Relaxed structures: amorphous Si0.6Nd0.4O1.1N0.47 on 4H-SiC

The learned potential PET-MAD made the insulator by melting and quenching. DFT then relaxed each cell, the stacks only partly.

A periodic stack with two interfaces, and hydrogen caps where the channel is cut (C120H24N22Nd16O51Si144), relaxed in r2SCAN:
377
Lattice="9.2284 5.328 0 -9.2284 5.328 0 0 0 46.123" pbc="T T T"
Si 0.014 0.039 0.033
Si -4.592 2.671 0.012
Si 1.537 2.669 0.047
Si 4.631 2.7 0.112
Si 3.079 5.308 0.088
Si 1.546 7.999 0.051
C -1.527 4.456 0.531
C -0.004 1.805 0.636
C -7.673 4.444 0.611
C 1.522 4.449 0.625
C -4.605 4.46 0.56
C 7.685 4.497 0.596
C -6.139 7.104 0.619
C -3.049 7.142 0.625
C -0.014 7.133 0.597
C 3.081 7.109 0.618
C -3.09 1.786 0.657
C 4.621 4.462 0.702
Si -3.077 1.775 2.514
Si -0.007 1.783 2.51
Si -7.682 4.441 2.508
Si -4.613 4.445 2.482
Si -1.536 4.439 2.465
Si 1.529 4.436 2.525
Si 7.685 4.454 2.506
Si -6.151 7.095 2.514
Si -3.066 7.108 2.512
Si -0.009 7.108 2.51
Si 3.082 7.105 2.522
Si 4.62 4.448 2.553
C -1.538 0.888 3.142
C 1.538 0.888 3.142
C -6.152 3.552 3.142
C -3.076 3.552 3.142
C 0 3.552 3.142
C 3.076 3.552 3.142
C 6.152 3.552 3.142
C -4.614 6.216 3.142
C -1.538 6.216 3.142
C 1.538 6.216 3.142
C 4.614 6.216 3.142
C 0 8.88 3.142
Si -1.538 0.888 5.036
Si 1.538 0.888 5.036
Si -6.152 3.552 5.036
Si -3.076 3.552 5.036
Si 0 3.552 5.036
Si 3.076 3.552 5.036
Si 6.152 3.552 5.036
Si -4.614 6.216 5.036
Si -1.538 6.216 5.036
Si 1.538 6.216 5.036
Si 4.614 6.216 5.036
Si 0 8.88 5.036
C -3.076 1.776 5.666
C 0 1.776 5.666
C 3.076 1.776 5.666
C -7.69 4.44 5.666
C -4.614 4.44 5.666
C -1.538 4.44 5.666
C 1.538 4.44 5.666
C 4.614 4.44 5.666
C 7.69 4.44 5.666
C -3.076 7.104 5.666
C 0 7.104 5.666
C 3.076 7.104 5.666
Si -3.076 1.776 7.554
Si 0 1.776 7.554
Si 3.076 1.776 7.554
Si -7.69 4.44 7.554
Si -4.614 4.44 7.554
Si -1.538 4.44 7.554
Si 1.538 4.44 7.554
Si 4.614 4.44 7.554
Si 7.69 4.44 7.554
Si -3.076 7.104 7.554
Si 0 7.104 7.554
Si 3.076 7.104 7.554
C 0 0 8.178
C -4.614 2.664 8.178
C -1.538 2.664 8.178
C 1.538 2.664 8.178
C 4.614 2.664 8.178
C -6.152 5.328 8.178
C -3.076 5.328 8.178
C 0 5.328 8.178
C 3.076 5.328 8.178
C 6.152 5.328 8.178
C -1.538 7.992 8.178
C 1.538 7.992 8.178
Si 0 0 10.071
Si -4.614 2.664 10.071
Si -1.538 2.664 10.071
Si 1.538 2.664 10.071
Si 4.614 2.664 10.071
Si -6.152 5.328 10.071
Si -3.076 5.328 10.071
Si 0 5.328 10.071
Si 3.076 5.328 10.071
Si 6.152 5.328 10.071
Si -1.538 7.992 10.071
Si 1.538 7.992 10.071
C -3.076 1.776 10.702
C 0 1.776 10.702
C 3.076 1.776 10.702
C -7.69 4.44 10.702
C -4.614 4.44 10.702
C -1.538 4.44 10.702
C 1.538 4.44 10.702
C 4.614 4.44 10.702
C 7.69 4.44 10.702
C -3.076 7.104 10.702
C 0 7.104 10.702
C 3.076 7.104 10.702
H -3.076 1.776 11.772
H 0 1.776 11.772
H 3.076 1.776 11.772
H -7.69 4.44 11.772
H -4.614 4.44 11.772
H -1.538 4.44 11.772
H 1.538 4.44 11.772
H 4.614 4.44 11.772
H 7.69 4.44 11.772
H -3.076 7.104 11.772
H 0 7.104 11.772
H 3.076 7.104 11.772
H -3.076 1.776 15.632
H 0 1.776 15.632
H 3.076 1.776 15.632
H -7.69 4.44 15.632
H -4.614 4.44 15.632
H -1.538 4.44 15.632
H 1.538 4.44 15.632
H 4.614 4.44 15.632
H 7.69 4.44 15.632
H -3.076 7.104 15.632
H 0 7.104 15.632
H 3.076 7.104 15.632
C -3.076 1.776 16.702
C 0 1.776 16.702
C 3.076 1.776 16.702
C -7.69 4.44 16.702
C -4.614 4.44 16.702
C -1.538 4.44 16.702
C 1.538 4.44 16.702
C 4.614 4.44 16.702
C 7.69 4.44 16.702
C -3.076 7.104 16.702
C 0 7.104 16.702
C 3.076 7.104 16.702
Si 0 0 17.333
Si -4.614 2.664 17.333
Si -1.538 2.664 17.333
Si 1.538 2.664 17.333
Si 4.614 2.664 17.333
Si -6.152 5.328 17.333
Si -3.076 5.328 17.333
Si 0 5.328 17.333
Si 3.076 5.328 17.333
Si 6.152 5.328 17.333
Si -1.538 7.992 17.333
Si 1.538 7.992 17.333
C 0 0 19.227
C -4.614 2.664 19.227
C -1.538 2.664 19.227
C 1.538 2.664 19.227
C 4.614 2.664 19.227
C -6.152 5.328 19.227
C -3.076 5.328 19.227
C 0 5.328 19.227
C 3.076 5.328 19.227
C 6.152 5.328 19.227
C -1.538 7.992 19.227
C 1.538 7.992 19.227
Si -3.076 1.776 19.85
Si 0 1.776 19.85
Si 3.076 1.776 19.85
Si -7.69 4.44 19.85
Si -4.614 4.44 19.85
Si -1.538 4.44 19.85
Si 1.538 4.44 19.85
Si 4.614 4.44 19.85
Si 7.69 4.44 19.85
Si -3.076 7.104 19.85
Si 0 7.104 19.85
Si 3.076 7.104 19.85
C -3.076 1.776 21.738
C 0 1.776 21.738
C 3.076 1.776 21.738
C -7.69 4.44 21.738
C -4.614 4.44 21.738
C -1.538 4.44 21.738
C 1.538 4.44 21.738
C 4.614 4.44 21.738
C 7.69 4.44 21.738
C -3.076 7.104 21.738
C 0 7.104 21.738
C 3.076 7.104 21.738
Si -1.538 0.888 22.369
Si 1.538 0.888 22.369
Si -6.152 3.552 22.369
Si -3.076 3.552 22.369
Si 0 3.552 22.369
Si 3.076 3.552 22.369
Si 6.152 3.552 22.369
Si -4.614 6.216 22.369
Si -1.538 6.216 22.369
Si 1.538 6.216 22.369
Si 4.614 6.216 22.369
Si 0 8.88 22.369
C -1.538 0.888 24.262
C 1.538 0.888 24.262
C -6.152 3.552 24.262
C -3.076 3.552 24.262
C 0 3.552 24.262
C 3.076 3.552 24.262
C 6.152 3.552 24.262
C -4.614 6.216 24.262
C -1.538 6.216 24.262
C 1.538 6.216 24.262
C 4.614 6.216 24.262
C 0 8.88 24.262
Si 0.001 1.772 24.885
Si -4.611 4.428 24.89
Si -1.534 4.441 24.911
Si 1.533 4.445 24.902
Si 4.615 4.442 24.892
Si -6.152 7.1 24.856
Si -3.079 7.104 24.873
Si -0.002 7.105 24.945
Si 3.072 7.094 24.93
Si 6.149 7.103 24.878
Si -1.537 9.758 24.914
Si 1.537 9.755 24.875
C -6.156 7.083 26.715
C -3.099 7.089 26.74
C 6.152 7.093 26.735
C 1.541 9.731 26.73
C 0.005 1.751 26.783
C -4.61 4.402 26.797
C -1.532 4.436 26.815
C 1.526 4.432 26.785
C 4.622 4.429 26.778
C -0.013 7.101 26.891
C 3.069 7.067 26.863
C -1.537 9.74 26.857
Si 1.547 2.646 27.312
Si 4.586 2.648 27.342
Si -6.158 5.305 27.325
Si -1.536 2.648 27.407
Si -3.084 5.317 27.371
Si 6.148 5.33 27.402
Si 4.624 7.947 27.419
Si 0.038 10.621 27.377
Si 0.004 5.313 27.524
Si 3.078 5.267 27.482
Si -1.597 7.948 27.478
Si 1.548 7.99 27.534
O -6.272 5.256 28.947
O 1.706 2.635 28.979
O -8.934 5.252 29.037
O -3.156 5.538 29.012
O 6.147 5.537 29.043
N -1.603 2.522 29.102
O -1.968 7.809 29.121
O 4.803 7.78 29.103
N -4.744 7.904 29.107
N 3.086 5.006 29.189
O 0.02 5.312 29.152
N 1.665 8.187 29.256
Si -2.996 1.75 29.641
Si 3.052 3.388 29.718
Si -7.526 4.497 29.71
Si -3.376 7.061 29.667
Nd 0.047 1.807 30.603
Nd 2.73 6.633 30.755
Nd -1.004 5.616 31.11
O -3.297 6.699 31.228
N -2.863 1.674 31.331
O 2.615 3.202 31.257
N -7.444 5.046 31.261
N -0.797 3.458 32.247
O 6.133 4.351 32.279
O 1.078 5.979 32.359
Si 5.735 5.92 32.507
Si -2.342 2.859 32.638
O -1.229 7.603 32.612
Si -7.789 5.283 32.85
O 4.181 6.211 32.803
O -0.17 0.493 32.872
Nd -4.621 5.873 33.012
Si -2.384 8.556 33.224
Nd 1.582 3.432 33.279
N -3.607 3.782 33.268
N -6.881 6.418 33.721
N 6.74 6.657 33.797
O 1.466 9.273 33.809
O -3.472 7.669 34.017
Nd 0.455 7.32 34.104
Si 8.113 5.71 34.235
O -1.528 9.435 34.364
O 3.123 3.772 34.974
Nd 4.859 7.728 35.026
O -0.279 0.823 35.551
O 0.567 3.833 35.552
O -4.855 5.523 35.604
Nd -7.146 5.259 35.865
O 2.111 7.947 35.877
Si 2.066 3.867 36.208
Nd -4.321 7.916 36.183
O -3.124 3.741 36.461
O 6.205 6.551 36.816
O -0.059 6.83 36.84
Nd -1.108 2.678 36.863
N 2.393 5.394 36.926
Si -4.08 4.952 37.018
Si 1.614 6.925 37.025
O 6.25 3.945 37.231
N 2.452 2.615 37.315
N -3.026 6.257 37.398
N -5.501 4.435 37.884
Si 6.214 5.374 37.915
Si -1.452 6.423 37.935
O -0.895 4.898 38.382
Si 3.106 5.585 38.475
N 2.423 7.21 38.57
O 4.695 5.407 38.768
Si 1.878 2.873 38.902
N 0.15 2.639 39.031
O 7.271 5.559 39.146
O -1.13 7.411 39.155
Si 3.19 8.787 39.177
O 2.316 4.5 39.44
Si -0.729 3.928 39.725
O 4.452 8.085 40.013
O -2.223 3.454 40.147
O 2.404 2.031 40.166
Nd 0.679 6.978 40.343
Nd 0.476 0.366 40.433
N 1.991 9.193 40.382
O 0.004 4.717 40.925
Si -3.544 3.149 41.03
Nd 5.974 4.906 41.09
O -4.156 4.456 41.815
Nd 1.875 3.649 42.038
O -1.016 9.922 42.044
N 5.731 7.144 42.084
O -2.667 8.032 42.102
O 1.305 1.27 42.342
N 4.105 4.02 42.265
O 1.984 6.313 42.392
O -0.128 7.502 42.555
Nd 3.202 8.625 42.64
Nd -4.252 6.555 42.84
Si -1.361 8.558 42.867
Si 0.911 6.681 43.539
Si 4.447 4.434 43.841
Si 6.101 7.11 43.752
Si 1.488 0.926 43.891
N -6.281 5.41 44.244
N 5.805 5.427 44.333
N -1.75 2.45 44.358
O 0.23 5.521 44.425
O -3.131 5.597 44.447
O 1.56 2.497 44.5
O -9.005 5.445 44.523
O 1.584 7.856 44.481
O 4.686 7.897 44.46
O -1.492 8.309 44.469
O 4.663 2.929 44.589
O 3.113 5.101 44.572
Si -1.57 2.644 45.996
Si -6.134 5.332 46.011
Si -3.062 5.378 46.035
Si 0.008 5.355 46.098
Si 6.118 5.368 46.094
Si -1.542 8.072 46.101

A periodic stack with two interfaces, and hydrogen caps where the channel is cut (C120H24N22Nd16O51Si144), relaxed in r2SCAN:
377
Lattice="9.2284 5.328 0 -9.2284 5.328 0 0 0 46.1255" pbc="T T T"
Si -3.043 5.341 0.049
Si 0.051 5.368 0
Si 5.93 5.373 0.004
Si -4.604 7.98 0.037
Si -6.136 5.313 0.137
Si 3.271 5.353 0.07
Si 1.545 7.979 0.122
C 7.626 4.465 0.428
C 1.619 4.423 0.464
C -3.087 1.811 0.56
C 0.028 1.763 0.576
C -1.489 4.42 0.581
C -6.145 7.105 0.632
C -3.047 7.117 0.583
C 3.127 7.137 0.624
C -4.581 4.47 0.682
C -0.01 7.121 0.675
C 1.529 9.752 0.692
C 4.629 4.355 0.814
Si 7.67 4.444 2.448
Si -3.078 1.781 2.485
Si 0.009 1.774 2.483
Si 3.075 1.783 2.515
Si -4.608 4.44 2.535
Si -1.527 4.434 2.493
Si 1.557 4.429 2.465
Si -3.067 7.112 2.491
Si -0.012 7.109 2.523
Si 3.09 7.113 2.515
Si 1.532 9.764 2.543
Si 4.62 4.42 2.606
C -1.538 0.888 3.142
C 1.538 0.888 3.142
C -6.152 3.552 3.142
C -3.076 3.552 3.142
C 0 3.552 3.142
C 3.076 3.552 3.142
C 6.152 3.552 3.142
C -4.614 6.216 3.142
C -1.538 6.216 3.142
C 1.538 6.216 3.142
C 4.614 6.216 3.142
C 0 8.88 3.142
Si -1.538 0.888 5.036
Si 1.538 0.888 5.036
Si -6.152 3.552 5.036
Si -3.076 3.552 5.036
Si 0 3.552 5.036
Si 3.076 3.552 5.036
Si 6.152 3.552 5.036
Si -4.614 6.216 5.036
Si -1.538 6.216 5.036
Si 1.538 6.216 5.036
Si 4.614 6.216 5.036
Si 0 8.88 5.036
C -3.076 1.776 5.666
C 0 1.776 5.666
C 3.076 1.776 5.666
C -7.69 4.44 5.666
C -4.614 4.44 5.666
C -1.538 4.44 5.666
C 1.538 4.44 5.666
C 4.614 4.44 5.666
C 7.69 4.44 5.666
C -3.076 7.104 5.666
C 0 7.104 5.666
C 3.076 7.104 5.666
Si -3.076 1.776 7.554
Si 0 1.776 7.554
Si 3.076 1.776 7.554
Si -7.69 4.44 7.554
Si -4.614 4.44 7.554
Si -1.538 4.44 7.554
Si 1.538 4.44 7.554
Si 4.614 4.44 7.554
Si 7.69 4.44 7.554
Si -3.076 7.104 7.554
Si 0 7.104 7.554
Si 3.076 7.104 7.554
C 0 0 8.178
C -4.614 2.664 8.178
C -1.538 2.664 8.178
C 1.538 2.664 8.178
C 4.614 2.664 8.178
C -6.152 5.328 8.178
C -3.076 5.328 8.178
C 0 5.328 8.178
C 3.076 5.328 8.178
C 6.152 5.328 8.178
C -1.538 7.992 8.178
C 1.538 7.992 8.178
Si 0 0 10.071
Si -4.614 2.664 10.071
Si -1.538 2.664 10.071
Si 1.538 2.664 10.071
Si 4.614 2.664 10.071
Si -6.152 5.328 10.071
Si -3.076 5.328 10.071
Si 0 5.328 10.071
Si 3.076 5.328 10.071
Si 6.152 5.328 10.071
Si -1.538 7.992 10.071
Si 1.538 7.992 10.071
C -3.076 1.776 10.702
C 0 1.776 10.702
C 3.076 1.776 10.702
C -7.69 4.44 10.702
C -4.614 4.44 10.702
C -1.538 4.44 10.702
C 1.538 4.44 10.702
C 4.614 4.44 10.702
C 7.69 4.44 10.702
C -3.076 7.104 10.702
C 0 7.104 10.702
C 3.076 7.104 10.702
H -3.076 1.776 11.772
H 0 1.776 11.772
H 3.076 1.776 11.772
H -7.69 4.44 11.772
H -4.614 4.44 11.772
H -1.538 4.44 11.772
H 1.538 4.44 11.772
H 4.614 4.44 11.772
H 7.69 4.44 11.772
H -3.076 7.104 11.772
H 0 7.104 11.772
H 3.076 7.104 11.772
H -3.076 1.776 15.632
H 0 1.776 15.632
H 3.076 1.776 15.632
H -7.69 4.44 15.632
H -4.614 4.44 15.632
H -1.538 4.44 15.632
H 1.538 4.44 15.632
H 4.614 4.44 15.632
H 7.69 4.44 15.632
H -3.076 7.104 15.632
H 0 7.104 15.632
H 3.076 7.104 15.632
C -3.076 1.776 16.702
C 0 1.776 16.702
C 3.076 1.776 16.702
C -7.69 4.44 16.702
C -4.614 4.44 16.702
C -1.538 4.44 16.702
C 1.538 4.44 16.702
C 4.614 4.44 16.702
C 7.69 4.44 16.702
C -3.076 7.104 16.702
C 0 7.104 16.702
C 3.076 7.104 16.702
Si 0 0 17.333
Si -4.614 2.664 17.333
Si -1.538 2.664 17.333
Si 1.538 2.664 17.333
Si 4.614 2.664 17.333
Si -6.152 5.328 17.333
Si -3.076 5.328 17.333
Si 0 5.328 17.333
Si 3.076 5.328 17.333
Si 6.152 5.328 17.333
Si -1.538 7.992 17.333
Si 1.538 7.992 17.333
C 0 0 19.227
C -4.614 2.664 19.227
C -1.538 2.664 19.227
C 1.538 2.664 19.227
C 4.614 2.664 19.227
C -6.152 5.328 19.227
C -3.076 5.328 19.227
C 0 5.328 19.227
C 3.076 5.328 19.227
C 6.152 5.328 19.227
C -1.538 7.992 19.227
C 1.538 7.992 19.227
Si -3.076 1.776 19.85
Si 0 1.776 19.85
Si 3.076 1.776 19.85
Si -7.69 4.44 19.85
Si -4.614 4.44 19.85
Si -1.538 4.44 19.85
Si 1.538 4.44 19.85
Si 4.614 4.44 19.85
Si 7.69 4.44 19.85
Si -3.076 7.104 19.85
Si 0 7.104 19.85
Si 3.076 7.104 19.85
C -3.076 1.776 21.738
C 0 1.776 21.738
C 3.076 1.776 21.738
C -7.69 4.44 21.738
C -4.614 4.44 21.738
C -1.538 4.44 21.738
C 1.538 4.44 21.738
C 4.614 4.44 21.738
C 7.69 4.44 21.738
C -3.076 7.104 21.738
C 0 7.104 21.738
C 3.076 7.104 21.738
Si -1.538 0.888 22.369
Si 1.538 0.888 22.369
Si -6.152 3.552 22.369
Si -3.076 3.552 22.369
Si 0 3.552 22.369
Si 3.076 3.552 22.369
Si 6.152 3.552 22.369
Si -4.614 6.216 22.369
Si -1.538 6.216 22.369
Si 1.538 6.216 22.369
Si 4.614 6.216 22.369
Si 0 8.88 22.369
C -1.538 0.888 24.262
C 1.538 0.888 24.262
C -6.152 3.552 24.262
C -3.076 3.552 24.262
C 0 3.552 24.262
C 3.076 3.552 24.262
C 6.152 3.552 24.262
C -4.614 6.216 24.262
C -1.538 6.216 24.262
C 1.538 6.216 24.262
C 4.614 6.216 24.262
C 0 8.88 24.262
Si -3.064 1.779 24.883
Si -0.003 1.767 24.931
Si 3.073 1.774 24.909
Si -7.688 4.441 24.901
Si -4.62 4.441 24.904
Si -1.54 4.441 24.92
Si 1.54 4.428 24.891
Si 4.602 4.441 24.868
Si 7.683 4.442 24.874
Si -3.088 7.091 24.888
Si -0.002 7.096 24.869
Si 3.066 7.111 24.877
C 4.574 4.456 26.737
C -0.026 7.086 26.74
C -3.058 1.779 26.76
C -4.643 4.427 26.816
C -1.545 4.44 26.848
C 1.526 4.404 26.78
C 7.65 4.419 26.764
C -6.16 7.097 26.794
C -3.129 7.068 26.775
C 3.037 7.12 26.764
C 1.523 9.768 26.809
C -0.016 1.739 26.863
Si 6.113 5.321 27.326
Si -1.604 7.942 27.293
Si 4.614 7.973 27.328
Si 4.587 2.697 27.406
Si 0.015 5.314 27.384
Si 3.031 5.333 27.358
Si 1.481 7.999 27.403
Si -0.038 10.598 27.424
Si 1.543 2.622 27.496
Si -1.533 2.663 27.518
Si -6.176 5.342 27.47
Si -3.111 5.299 27.478
O -1.601 7.939 28.941
O 4.632 2.839 29.013
O 0.311 5.36 29.045
O 5.88 5.372 28.977
O 4.719 7.726 28.979
O 1.554 2.596 29.11
O -1.506 2.749 29.145
O -3.244 5.237 29.117
O -6.201 5.416 29.115
N 3.02 5.617 29.124
O -0.097 10.211 29.07
N 1.19 7.906 29.181
Si 4.577 6.178 29.566
Si 1.516 6.286 29.745
Si -0.365 8.653 29.708
Nd -4.558 6.534 30.411
Nd 0.241 3.369 30.783
Nd -3.11 3.376 30.88
Nd -7.439 4.724 31.001
O -5.742 3.437 31.148
O 4.91 6.252 31.129
O 1.391 6.097 31.344
N -0.581 8.765 31.347
O -1.333 4.757 31.412
N -1.35 1.726 31.886
Nd 6.801 5.058 32.07
O -5.865 5.789 32.439
O -3.368 6.118 32.501
Nd -1.014 6.626 32.533
Nd 3.318 7.123 32.608
N -4.026 3.521 33.327
Si -0.62 1.885 33.399
Si -4.496 5.221 33.365
O 0.518 0.486 33.469
O 0.533 3.042 33.491
N 5.207 6.007 33.916
O 1.094 8.435 33.932
O 3.705 3.741 33.991
O -1.444 9.567 34.15
Si 0.145 9.775 34.322
Si -3.441 2.277 34.37
Nd 2.615 1.894 34.569
N -1.724 2.08 34.725
N 2.48 6.114 34.713
Si 3.909 5.152 34.768
O -4.879 5.796 34.807
N -0.445 6.386 34.971
Si 1.161 7.051 34.997
Nd -0.499 3.984 35.803
O 5.006 7.703 35.83
O 0.613 10.235 35.826
O 4.377 4.937 36.331
Nd 6.669 5.196 36.251
O 1.509 2.904 36.4
N 1.098 7.608 36.623
Si -0.671 7.072 36.665
O -2.734 3.993 37.045
N -1.163 8.683 37.082
Si 0.506 9.175 37.135
Si -3.805 2.781 37.33
N -0.924 5.695 37.582
Nd 2.707 6.33 37.828
Si 1.86 2.822 38.018
O 6.165 6.831 38.041
O 3.285 2.035 38.199
Si -2.369 5.143 38.229
N -5.176 3.103 38.263
O -3.659 6.108 38.304
N 1.416 9.819 38.387
O 2.012 4.342 38.585
O 0.536 2.285 38.777
Si -6.233 4.281 38.76
Si -4.831 6.759 39.274
O -2.126 4.166 39.509
O 1.331 6.844 39.674
N -5.698 5.383 39.934
Nd 0.186 4.436 40.184
O -4.184 7.694 40.357
Nd 0.509 0.567 40.503
Nd -3.192 2.435 40.455
O -1.103 6.433 40.622
O -0.453 8.927 40.738
Si 0.219 7.42 40.763
O 1.699 2.702 41.329
O -5.387 3.179 41.395
N -1.283 1.753 41.535
Si -5.76 4.807 41.576
Nd -2.487 8.009 41.863
N -7.247 5.224 42.24
N 0.826 7.034 42.301
O 5.338 4.46 42.436
O -2.643 3.718 42.506
O -4.514 5.358 42.472
O 0.011 3.875 42.69
Si -1.281 2.823 42.832
Si 1.571 3.26 42.825
Nd 3.099 7.053 43.03
O 2.748 4.421 43.107
Si -3.801 4.32 43.539
Si 4.341 4.24 43.647
Si -7.503 5.815 43.784
Si 0.12 7.121 43.814
N 1.632 2.222 44.187
N -1.339 7.865 44.22
N -4.597 3.058 44.321
O -1.443 2.478 44.421
O 4.597 2.857 44.5
O -8.903 5.266 44.464
O -3.04 5.324 44.548
O 0.17 5.616 44.523
O 1.486 7.842 44.598
O -6.225 5.303 44.65
N 4.407 5.535 44.769
Si -1.526 7.981 45.927
Si 1.575 2.594 45.964
Si -4.593 2.771 46.01
Si -1.504 2.626 46.058
Si 0.017 10.635 46.076
